Hexagonal Sc3NSe3 from first principles

Sc3NSe3 was modelled from Al3NSe3 (P-62m; itself a randomly generated crystal) by replacing Al by Sc.

PBE+D3(BJ): plane-wave DFT (VASP), gave the structure

Computing times, on virtual CPUs of a shared server
Method | k-points | One run
PBE+D3(BJ) (VASP) | 6×6×10 | 2.9 min on 1 CPU
r2SCAN+rVV10 (VASP) | 6×6×10 | 5.1 min on 2 CPUs
One run is the wall time to compute the 7-atom cell from scratch, at fixed geometry with those k-points, plus any analysis of its bands, orbitals and charges, which differs between methods.

An atom moved by 1.4 Å as the cell relaxed, so its bonds may not be those that it was built with. The density of states is a broadened average over interpolated bands, and can be 20% or more from the value at the Fermi level itself.

data_Sc3NSe3
_symmetry_space_group_name_H-M 'P-62m'
_symmetry_Int_Tables_number 189
_cell_length_a 6.657
_cell_length_b 6.657
_cell_length_c 3.559
_cell_angle_alpha 90
_cell_angle_beta 90
_cell_angle_gamma 120
loop_
_atom_site_label
_atom_site_fract_x
_atom_site_fract_y
_atom_site_fract_z
N1 0 0 0.5
Sc1 0 0.2897 0.5
Se1 0 0.6197 0

At 0 K, local-orbital LDA in the program CP2K finds no imaginary vibration at the zone centre.

Formation energy (eV/atom): PBE+D3(BJ) gives −1.552
Volume per atom (Å³): PBE+D3(BJ) gives 19.51
Density of states at E_F (states/eV per atom): PBE+D3(BJ) gives 0.06

It has no band gap in PBE+D3(BJ), and the states at the Fermi level are mainly Sc d and Se p.